Relaxed structures from a DFT study of the coincidence interface of tetragonal MoSi2(110) with Ta-terminated WC-type TaN(0001)

They can include metastable forms and reference structures, such as a clean host or a free molecule. Learned potentials proposed many of the starting structures, and made any amorphous part.

A slab (Mo24N27Si48Ta36), relaxed in r2SCAN with the first 30 atoms held:
135
Lattice="9.0347 0 0 4.4959 7.8367 0 0 0 35.6079" pbc="T T F"
N 7.564 2.652 13.749
N 10.568 2.676 13.741
N 3.025 5.264 13.738
N 9.002 5.301 13.676
N 3.051 0.059 13.78
N 6.079 0.051 13.754
N 9.06 0.054 13.795
N 4.552 2.669 13.759
N 6.036 5.262 13.782
Ta 7.537 4.374 15.142
Ta 10.449 4.485 15.095
Ta 9.118 1.787 15.202
Ta 3.07 1.867 15.203
Ta 4.491 4.326 15.23
Ta 9.072 7.039 15.153
Ta 12.073 6.965 15.204
Ta 6.097 1.79 15.297
Ta 6.049 6.993 15.308
Si 8.618 5.545 17.364
Si 1.763 1.58 17.498
Si 4.114 2.877 17.488
Si 8.509 3.006 17.475
Si 4.082 5.661 17.5
Si 10.723 6.897 17.466
Mo 4.014 0.326 17.61
Mo 8.524 0.362 17.599
Mo 10.94 4.186 17.586
Mo 6.291 4.3 17.588
Si 6.278 1.62 17.819
Si 6.337 6.859 17.817
Ta 3.038 1.795 6.614
Ta 6.049 1.796 6.614
Ta 9.061 1.794 6.613
Ta 4.537 4.408 6.615
Ta 7.546 4.408 6.61
Ta 10.56 4.407 6.607
Ta 6.034 7.021 6.617
Ta 9.045 7.022 6.61
Ta 12.059 7.02 6.613
N 0.031 0.053 8.082
N 3.039 0.054 8.08
N 6.054 0.055 8.078
N 1.529 2.664 8.077
N 4.541 2.666 8.082
N 7.552 2.664 8.078
N 3.029 5.279 8.077
N 6.037 5.28 8.08
N 9.05 5.279 8.072
Ta 3.037 1.795 9.47
Ta 6.049 1.794 9.471
Ta 9.06 1.793 9.468
Ta 4.535 4.407 9.47
Ta 7.545 4.407 9.46
Ta 10.559 4.407 9.456
Ta 6.033 7.02 9.476
Ta 9.045 7.021 9.461
Ta 12.058 7.02 9.468
N 0.034 0.051 10.918
N 3.034 0.054 10.915
N 6.056 0.059 10.91
N 1.529 2.661 10.904
N 4.545 2.662 10.919
N 7.548 2.659 10.909
N 3.031 5.279 10.904
N 6.034 5.284 10.914
N 9.046 5.28 10.89
Ta 3.037 1.793 12.345
Ta 9.066 1.792 12.338
Ta 4.535 4.407 12.347
Ta 7.538 4.409 12.316
Ta 10.551 4.409 12.307
Ta 9.039 7.026 12.319
Ta 12.061 7.015 12.339
Ta 6.055 1.791 12.355
Ta 6.033 7.02 12.367
Si 0.653 0.995 19.83
Mo 2.923 2.288 19.833
Mo 7.447 2.316 19.84
Si 5.176 3.615 19.831
Si 9.713 3.608 19.787
Si 2.914 4.904 19.809
Si 7.435 4.912 19.823
Mo 9.693 6.207 19.808
Si 11.935 7.524 19.836
Si 5.151 0.976 19.898
Mo 5.154 6.217 19.853
Si 7.445 7.532 19.899
Mo 4.056 0.335 22.11
Mo 8.568 0.342 22.097
Si 1.801 1.658 22.098
Si 6.326 1.657 22.117
Si 4.033 2.949 22.099
Si 8.563 2.951 22.114
Mo 6.305 4.26 22.095
Mo 10.82 4.26 22.088
Si 4.044 5.567 22.12
Si 8.575 5.565 22.101
Si 6.279 6.862 22.119
Si 10.801 6.857 22.096
Si 0.656 0.989 24.37
Si 5.175 0.989 24.378
Mo 2.92 2.299 24.356
Mo 7.439 2.3 24.36
Si 5.184 3.611 24.37
Si 9.704 3.612 24.37
Si 2.901 4.905 24.37
Si 7.422 4.906 24.37
Mo 5.166 6.217 24.361
Mo 9.685 6.218 24.358
Si 7.43 7.528 24.379
Si 11.949 7.529 24.37
Mo 4.055 0.34 26.61
Mo 8.572 0.34 26.608
Mo 6.303 4.258 26.608
Mo 10.82 4.258 26.609
Si 1.809 1.656 26.653
Si 6.327 1.656 26.655
Si 4.031 2.943 26.653
Si 8.549 2.943 26.654
Si 4.056 5.574 26.654
Si 8.575 5.574 26.653
Si 6.278 6.861 26.656
Si 10.796 6.86 26.654
Mo 2.92 2.3 28.803
Mo 7.438 2.299 28.803
Mo 5.167 6.217 28.804
Mo 9.686 6.217 28.803
Si 0.633 0.975 28.888
Si 5.151 0.975 28.89
Si 5.207 3.623 28.888
Si 9.724 3.624 28.889
Si 2.881 4.893 28.889
Si 7.399 4.893 28.888
Si 7.455 7.542 28.89
Si 11.972 7.542 28.887

A slab (Mo24N27Si48Ta36), relaxed in r2SCAN with the first 30 atoms held:
135
Lattice="9.0347 0 0 4.4959 7.8367 0 0 0 35.6988" pbc="T T F"
N 3.025 5.264 16.249
N 9.002 5.301 16.186
N 3.051 0.059 16.29
N 6.079 0.051 16.264
N 9.06 0.054 16.305
N 4.552 2.669 16.27
N 7.564 2.652 16.259
N 10.568 2.676 16.252
N 6.036 5.262 16.292
Ta 10.449 4.485 17.605
Ta 9.118 1.787 17.712
Ta 3.07 1.867 17.713
Ta 4.491 4.326 17.74
Ta 7.537 4.374 17.652
Ta 9.072 7.039 17.663
Ta 12.073 6.965 17.714
Ta 6.097 1.79 17.808
Ta 6.049 6.993 17.819
Si 8.618 5.545 19.874
Si 1.763 1.58 20.009
Si 4.114 2.877 19.998
Si 8.509 3.006 19.985
Si 4.082 5.661 20.01
Si 10.723 6.897 19.977
Mo 4.014 0.326 20.12
Mo 8.524 0.362 20.109
Mo 10.94 4.186 20.096
Mo 6.291 4.3 20.098
Si 6.278 1.62 20.329
Si 6.337 6.859 20.327
Si 7.341 4.476 6.055
Si 12.092 7.195 6.235
Mo 9.776 5.708 6.845
Si 0.637 0.652 6.888
Mo 7.236 1.759 6.87
Mo 2.489 2.674 6.898
Si 5.292 3.35 6.941
Mo 5.381 5.896 6.866
Si 4.581 0.964 6.997
Si 9.166 3.293 6.956
Si 3.114 5.01 6.956
Si 7.597 6.76 7.07
Ta 7.515 4.428 8.946
Ta 12.06 7.025 8.986
Ta 10.602 4.408 9.097
Ta 3.057 1.738 9.182
Ta 6.065 1.794 9.152
Ta 9.092 1.793 9.152
Ta 4.502 4.438 9.164
Ta 9.105 7.003 9.165
Ta 6.003 7.055 9.167
N 7.543 2.677 10.541
N 6.037 5.291 10.541
N 9.047 5.264 10.521
N 3.049 0.021 10.629
N 6.079 0.053 10.572
N 9.054 0.06 10.573
N 1.541 2.66 10.585
N 4.524 2.683 10.601
N 12.044 5.287 10.56
Ta 7.543 4.405 11.94
Ta 3.04 1.79 12.009
Ta 6.048 1.801 11.993
Ta 9.06 1.799 11.983
Ta 4.534 4.407 11.99
Ta 10.552 4.403 11.966
Ta 6.036 7.015 12.005
Ta 9.047 7.014 11.987
Ta 12.058 7.023 11.962
N 0.028 0.049 13.423
N 3.036 0.05 13.432
N 6.064 0.056 13.416
N 1.527 2.662 13.416
N 4.546 2.665 13.434
N 7.549 2.666 13.409
N 6.039 5.279 13.416
N 9.041 5.273 13.388
N 12.063 5.285 13.405
Ta 9.065 1.792 14.849
Ta 7.539 4.408 14.818
Ta 10.551 4.41 14.815
Ta 9.041 7.024 14.831
Ta 12.061 7.015 14.846
Ta 3.037 1.793 14.862
Ta 6.057 1.792 14.866
Ta 4.536 4.408 14.858
Ta 6.032 7.019 14.88
Si 0.653 0.996 22.342
Mo 2.922 2.289 22.339
Mo 7.447 2.316 22.347
Si 5.176 3.614 22.343
Si 9.712 3.608 22.299
Si 2.915 4.904 22.322
Si 7.436 4.913 22.335
Mo 9.692 6.206 22.314
Si 11.934 7.523 22.347
Si 5.152 0.976 22.409
Mo 5.153 6.217 22.361
Si 7.444 7.532 22.411
Mo 4.056 0.335 24.616
Mo 8.568 0.342 24.603
Si 1.798 1.656 24.607
Si 6.322 1.656 24.627
Si 4.036 2.95 24.608
Si 8.566 2.953 24.623
Mo 6.305 4.26 24.601
Mo 10.82 4.26 24.594
Si 4.04 5.565 24.629
Si 8.571 5.563 24.61
Si 6.282 6.864 24.629
Si 10.803 6.858 24.605
Mo 2.921 2.298 26.849
Si 0.648 0.984 26.898
Si 5.167 0.983 26.905
Mo 7.439 2.3 26.854
Si 5.192 3.615 26.898
Si 9.712 3.616 26.897
Si 2.893 4.9 26.897
Si 7.413 4.902 26.897
Mo 5.166 6.217 26.856
Mo 9.685 6.218 26.851
Si 7.439 7.532 26.907
Si 11.956 7.534 26.897
Mo 8.572 0.34 29.048
Mo 6.302 4.258 29.048
Mo 10.82 4.258 29.046
Mo 4.055 0.34 29.051
Si 1.824 1.664 29.132
Si 6.342 1.665 29.135
Si 4.016 2.934 29.133
Si 8.535 2.935 29.134
Si 4.069 5.581 29.134
Si 8.59 5.583 29.134
Si 6.263 6.852 29.137
Si 10.781 6.852 29.133
